Relaxed structures: CuCdAlS3

One point defect at a time was put into CuCdAlS3: Cd-on-Al antisite; Al-on-Cu antisite; Cd vacancy. The perfect cell has 36 atoms. Its lattice was held, and the atoms relaxed.

CuCdAlS3 (Cm), relaxed in PBEsol:
{"group": "Cm", "cell": {"a": 12.716, "b": 3.819, "c": 5.478, "beta": 115.33}, "sites": [["Al", "2a", 0.3435, 0, 0.3706], ["Cd", "2a", 0.1701, 0.5, 0.686], ["Cu", "2a", 0.0005, 0, 0.0017], ["S", "2a", 0.1706, 0, 0.39], ["S", "2a", 0.3517, 0.5, 0.136], ["S", "2a", 0.494, 0, 0.7759]]}

A neutral Cd-on-Al antisite in CuCdAlS3 (Cm), 36-atom cell, relaxed in PBEsol:
36
Lattice="-4.0218 -5.7286 -4.946 4.0218 -5.7286 4.946 -4.6724 0 9.9105" pbc="T T T"
Cu -3.978 -5.751 -4.867
S -2.754 -5.755 -2.947
Cd -3.492 -3.819 -1.57
Cd -3.46 -7.683 -1.523
Cu -0.044 -3.819 -0.022
Cu 0.044 -7.616 0.079
S -2.255 -3.819 0.648
S -2.2 -7.641 0.692
Al -2.879 -9.548 1.835
Al -2.873 -5.723 1.819
Al -2.873 -1.915 1.819
S -5.112 -5.708 1.909
S 1.088 -3.819 1.922
S 1.268 -7.612 1.999
Cd -5.816 -7.601 3.396
Cd 0.562 -5.683 3.423
Cd -5.766 -3.819 3.436
S -1.912 -9.548 3.841
S -1.895 -5.708 3.822
S -1.895 -1.93 3.822
Cu -2.301 -7.617 4.926
Cu -2.301 -0.021 4.926
Cu -2.312 -3.819 4.962
S -4.499 -7.465 5.519
S 1.822 -5.726 5.638
S -4.51 -3.819 5.662
Cd -5.149 -9.548 6.771
Al -5.185 -5.718 6.77
Al -5.185 -1.92 6.77
S -1.09 -7.659 6.855
S -1.097 -3.819 6.903
Cd -1.795 -5.766 8.342
S -4.243 -5.738 8.804
S -4.243 -1.9 8.804
S -4.124 -9.548 8.987
S -0.477 -5.902 10.465

A neutral Al-on-Cu antisite in CuCdAlS3 (Cm), 36-atom cell, relaxed in PBEsol:
36
Lattice="-4.0218 -5.7286 -4.946 4.0218 -5.7286 4.946 -4.6724 0 9.9105" pbc="T T T"
S -2.771 -5.742 -2.999
Cd -3.53 -7.576 -1.468
Cu -6.344 -5.736 0.007
S -2.173 -7.659 0.666
S -2.19 -3.819 0.657
Al -2.866 -9.548 1.808
Al -2.854 -5.794 1.818
Al -2.854 -1.844 1.818
S 1.251 -7.625 1.947
S -5.089 -5.717 1.915
S 1.261 -3.819 1.978
Cd 0.468 -9.548 3.362
Cd -5.686 -7.634 3.433
Cd -5.832 -3.819 3.402
Cd 0.492 -5.791 3.478
S -1.958 -9.548 3.845
S -1.948 -5.72 3.843
S -1.948 -1.919 3.843
Cu -2.322 -7.631 4.953
Cu -8.667 -5.726 4.992
Cu -2.346 -3.819 4.966
S 1.849 -5.708 5.612
S -4.541 -3.819 5.614
S -4.501 -7.615 5.679
Al -5.137 -9.548 6.733
Al -5.215 -5.698 6.729
Al -5.215 -1.94 6.729
S -1.068 -7.65 6.861
S -1.086 -3.819 6.861
Cd -1.664 -5.733 8.379
S -4.275 -9.548 8.795
S -4.22 -5.723 8.796
S -4.22 -1.915 8.796
Cu -4.646 -7.641 9.939
Al -4.624 -3.819 9.952
S -0.479 -5.751 10.625

A neutral Cd vacancy in CuCdAlS3 (Cm), 36-atom cell, spin-polarized, relaxed in PBEsol:
35
Lattice="-4.0218 -5.7286 -4.946 4.0218 -5.7286 4.946 -4.6724 0 9.9105" pbc="T T T"
S -2.809 -5.729 -2.969
Cu -6.302 -5.729 -0.003
S -2.208 -7.651 0.665
S -2.208 -3.806 0.665
Al -2.84 -9.61 1.776
Al -2.84 -1.847 1.776
S -5.091 -5.729 1.937
Al -2.818 -5.729 1.861
S 1.22 -7.437 2.018
S 1.22 -4.021 2.018
Cd 0.578 -9.411 3.36
Cd -5.791 -7.64 3.406
Cd -5.791 -3.818 3.406
Cd 0.578 -2.047 3.36
S -1.9 -9.527 3.83
S -1.773 -5.729 3.804
S -1.9 -1.931 3.83
Cu -2.317 -7.576 4.921
Cu -2.317 -3.881 4.921
Cu 3.985 -5.729 4.985
S 1.749 -5.729 5.534
S -4.554 -7.644 5.647
S -4.554 -3.813 5.647
Al -5.28 -9.568 6.799
Al -5.239 -5.729 6.782
Al -5.28 -1.889 6.799
S -1.085 -7.635 6.886
S -1.085 -3.822 6.886
Cd -1.776 -5.729 8.366
S -4.232 -9.548 8.809
S -4.248 -5.729 8.794
S -4.232 -1.91 8.809
Cu -4.568 -7.642 9.993
Cu -4.568 -3.815 9.993
S -0.499 -5.729 10.585
